Relaxed surfaces of RuGa2 (Fddd)

Miller indices refer to the conventional cell with roughly a = 8.2 Å, b = 4.7 Å, c = 8.7 Å. A slab's termination, or an adsorbate's site, needn't be the most stable one. Unless it was free, the lattice is the bulk crystal's, which may come from another functional.

A (111) slab (16 Ga and 8 Ru atoms), relaxed in r2SCAN+rVV10:
24
Lattice="4.7066 0 0 1.1786 4.7886 0 0 0 28.8537" pbc="T T F"
Ga 1.14 3.328 7.387
Ga 2.594 0.736 7.983
Ru 3.497 3.068 8.428
Ru 4.681 0.162 9.422
Ga 1.177 2.354 9.692
Ga 3.498 4.457 10.541
Ga 3.551 1.893 10.899
Ga 1.184 3.839 11.804
Ru 1.168 1.304 12.137
Ru 3.526 3.275 13.037
Ga 3.511 0.737 13.34
Ga 1.147 2.702 14.262
Ga 1.191 0.151 14.592
Ga 3.533 2.117 15.514
Ru 4.697 4.367 15.816
Ru 1.17 1.55 16.717
Ga 2.333 3.804 17.049
Ga 3.493 0.961 17.955
Ga 4.724 3.185 18.313
Ga 1.16 0.5 19.162
Ru 2.363 2.692 19.431
Ru 4.726 4.574 20.426
Ga 4.45 2.118 20.871
Ga 2.376 4.314 21.467

A (311) slab (20 Ga and 10 Ru atoms), relaxed in r2SCAN+rVV10:
30
Lattice="4.9315 0 0 1.5569 7.4257 0 0 0 24.1067" pbc="T T F"
Ga 2.777 7.26 7.239
Ga 4.183 4.782 7.286
Ru 5.144 2.353 7.424
Ga 2.715 1.887 7.475
Ga 1.646 4.364 7.839
Ru 5.304 6.963 7.878
Ga 0.253 0.871 9.519
Ga 3.979 3.251 9.519
Ru 2.893 5.798 9.488
Ga 2.697 0.504 10.047
Ga 5.348 5.429 10.029
Ru 1.556 2.973 10.114
Ru 4.027 1.832 11.789
Ga 2.9 4.322 11.77
Ga 1.762 6.774 11.78
Ga 1.568 1.475 12.327
Ga 5.362 3.926 12.337
Ru 4.234 6.417 12.318
Ru 1.774 5.275 13.992
Ga 4.007 0.319 14.06
Ga 2.913 2.819 14.078
Ru 5.369 2.451 14.619
Ga 4.282 4.998 14.588
Ga 3.077 7.378 14.588
Ru 2.958 1.285 16.229
Ga 1.684 3.884 16.268
Ga 5.546 6.362 16.631
Ru 3.117 5.896 16.682
Ga 4.078 3.467 16.821
Ga 0.553 0.989 16.868

A (001) slab (16 Ga and 8 Ru atoms), relaxed in r2SCAN+rVV10:
24
Lattice="4.7105 0 0 2.3552 4.0749 0 0 0 29.5844" pbc="T T F"
Ga 3.555 0.667 7.11
Ga 3.511 3.408 7.11
Ru 1.178 2.037 7.286
Ru 0 0 9.389
Ga 2.377 1.367 9.361
Ga 4.688 2.708 9.361
Ga 1.178 0.66 11.538
Ga 5.887 3.414 11.538
Ru 3.533 2.037 11.551
Ru 2.355 0 13.709
Ga 4.711 1.378 13.709
Ga 2.355 2.697 13.709
Ga 3.532 0.659 15.876
Ru 1.178 2.037 15.875
Ga 3.533 3.416 15.876
Ru 0 0 18.033
Ga 2.354 1.377 18.046
Ga 4.711 2.698 18.046
Ga 1.155 0.671 20.223
Ru 3.533 2.037 20.196
Ga 5.91 3.404 20.223
Ru 2.355 0 22.299
Ga 4.688 1.371 22.475
Ga 2.377 2.704 22.475

A (011) slab (20 Ga and 10 Ru atoms), relaxed in r2SCAN+rVV10:
30
Lattice="4.9315 0 0 0 8.1498 0 0 0 22.697" pbc="T T F"
Ga 2.358 0.48 7.006
Ga 4.824 5.633 7.006
Ga 4.885 2.518 7.189
Ga 2.42 3.594 7.189
Ru 2.373 6.119 7.363
Ru 4.838 8.143 7.363
Ga 3.724 1.348 9.234
Ga 1.258 4.764 9.234
Ru 1.31 2.068 9.292
Ru 3.776 4.045 9.292
Ga 3.796 6.735 9.319
Ga 1.33 7.527 9.319
Ru 2.682 0.003 11.349
Ga 0.216 0.716 11.349
Ga 2.682 2.682 11.349
Ga 0.216 3.43 11.349
Ga 2.682 5.396 11.349
Ru 0.216 6.11 11.349
Ru 4.053 2.068 13.405
Ru 1.588 4.045 13.405
Ga 1.568 6.735 13.378
Ga 4.034 7.527 13.378
Ga 1.64 1.348 13.463
Ga 4.105 4.764 13.463
Ru 2.991 6.119 15.334
Ru 0.525 8.143 15.334
Ga 0.478 2.518 15.508
Ga 2.944 3.594 15.508
Ga 3.005 0.48 15.691
Ga 0.54 5.633 15.691

A (111) slab (24 Ga and 12 Ru atoms), relaxed in r2SCAN+rVV10 with the first 12 atoms held:
36
Lattice="4.7066 0 0 1.1786 4.7886 0 0 0 36.2337" pbc="T T F"
Ga 1.186 0.153 14.59
Ga 3.54 2.113 15.513
Ru 4.699 4.367 15.811
Ru 1.167 1.539 16.733
Ga 2.326 3.793 17.031
Ga 3.501 0.964 17.954
Ga 4.714 3.205 18.28
Ga 1.182 0.376 19.203
Ru 2.342 2.63 19.501
Ru 4.695 4.591 20.423
Ga 4.676 2.056 20.721
Ga 2.322 4.016 21.644
Ga 1.139 3.335 7.387
Ga 2.602 0.738 7.976
Ru 3.495 3.071 8.427
Ru 4.677 0.162 9.429
Ga 1.178 2.35 9.69
Ga 3.498 4.46 10.539
Ga 3.549 1.895 10.9
Ga 1.182 3.837 11.803
Ru 1.166 1.303 12.14
Ru 3.523 3.273 13.04
Ga 3.508 0.736 13.339
Ga 1.15 2.703 14.262
Ga 2.359 1.466 21.972
Ga 4.707 3.434 22.895
Ru 4.692 0.896 23.194
Ru 2.342 2.866 24.094
Ga 2.326 0.333 24.431
Ga 4.666 2.275 25.333
Ga 1.189 4.497 25.695
Ga 2.33 1.819 26.544
Ru 3.539 4.007 26.805
Ru 4.72 1.098 27.807
Ga 0.907 3.431 28.258
Ga 2.37 0.834 28.847

A (311) slab (32 Ga and 16 Ru atoms), relaxed in r2SCAN+rVV10 with the first 18 atoms held:
48
Lattice="4.9315 0 0 1.5569 7.4257 0 0 0 30.9198" pbc="T T F"
Ga 1.557 1.474 12.32
Ru 4.239 6.413 12.337
Ga 5.364 3.927 12.355
Ga 4.023 0.356 14.023
Ru 1.773 5.295 14.04
Ga 2.898 2.809 14.058
Ru 5.364 2.447 14.608
Ga 4.239 4.934 14.591
Ga 3.114 7.386 14.626
Ru 2.898 1.329 16.312
Ga 1.773 3.816 16.294
Ga 5.58 6.268 16.329
Ga 0.432 0.968 16.862
Ga 4.239 3.42 16.897
Ru 3.114 5.907 16.879
Ga 1.773 2.302 18.6
Ru 5.58 4.789 18.583
Ga 4.455 7.276 18.565
Ga 2.774 7.255 7.242
Ga 4.185 4.782 7.281
Ru 5.144 2.354 7.425
Ga 2.716 1.884 7.464
Ga 1.645 4.363 7.848
Ru 5.3 6.958 7.882
Ga 0.25 0.871 9.52
Ga 3.972 3.248 9.511
Ru 2.89 5.796 9.498
Ga 2.694 0.502 10.046
Ga 5.342 5.424 10.038
Ru 1.548 2.978 10.122
Ru 4.021 1.831 11.781
Ga 2.905 4.326 11.763
Ga 1.767 6.766 11.783
Ru 4.241 1.946 19.139
Ga 3.12 4.436 19.136
Ga 1.981 6.876 19.157
Ru 1.782 0.799 20.798
Ga 5.568 3.274 20.874
Ga 4.476 5.778 20.882
Ga 4.29 0.528 21.408
Ga 3.08 2.906 21.399
Ru 1.997 5.406 21.422
Ru 4.518 4.244 23.038
Ga 3.242 6.839 23.072
Ru 3.117 1.422 23.495
Ga 0.614 1.893 23.456
Ga 5.633 6.42 23.639
Ga 2.113 3.947 23.678

A (011) slab (32 Ga and 16 Ru atoms), relaxed in r2SCAN+rVV10 with the first 12 atoms held:
48
Lattice="4.9315 0 0 0 8.1498 0 0 0 28.9048" pbc="T T F"
Ga 1.557 1.379 13.418
Ru 4.023 2.037 13.418
Ru 1.557 4.075 13.418
Ga 4.023 4.733 13.418
Ga 1.557 6.771 13.418
Ga 4.023 7.491 13.418
Ru 0.432 0 15.487
Ga 2.898 0.658 15.487
Ga 0.432 2.696 15.487
Ga 2.898 3.417 15.487
Ga 0.432 5.454 15.487
Ru 2.898 6.112 15.487
Ga 2.361 0.472 6.994
Ga 4.827 5.641 6.994
Ga 4.89 2.52 7.191
Ga 2.424 3.593 7.191
Ru 2.375 6.117 7.365
Ru 4.841 8.145 7.365
Ga 3.716 1.349 9.227
Ga 1.251 4.764 9.227
Ru 1.306 2.067 9.295
Ru 3.772 4.045 9.295
Ga 3.807 6.731 9.318
Ga 1.341 7.531 9.318
Ga 0.195 0.687 11.337
Ga 2.7 2.688 11.338
Ga 0.234 3.424 11.338
Ga 2.661 5.425 11.337
Ru 2.674 0.001 11.364
Ru 0.209 6.111 11.364
Ru 1.78 2.036 17.541
Ru 4.246 4.076 17.541
Ga 4.259 1.351 17.568
Ga 1.794 4.762 17.568
Ga 4.22 6.763 17.567
Ga 1.755 7.499 17.567
Ga 3.113 2.656 19.587
Ga 0.648 3.456 19.587
Ru 0.683 6.142 19.61
Ru 3.149 8.12 19.61
Ga 0.738 0.689 19.678
Ga 3.204 5.424 19.678
Ru 4.545 2.042 21.54
Ru 2.079 4.07 21.54
Ga 2.03 6.594 21.714
Ga 4.496 7.668 21.714
Ga 2.094 1.566 21.911
Ga 4.559 4.547 21.911
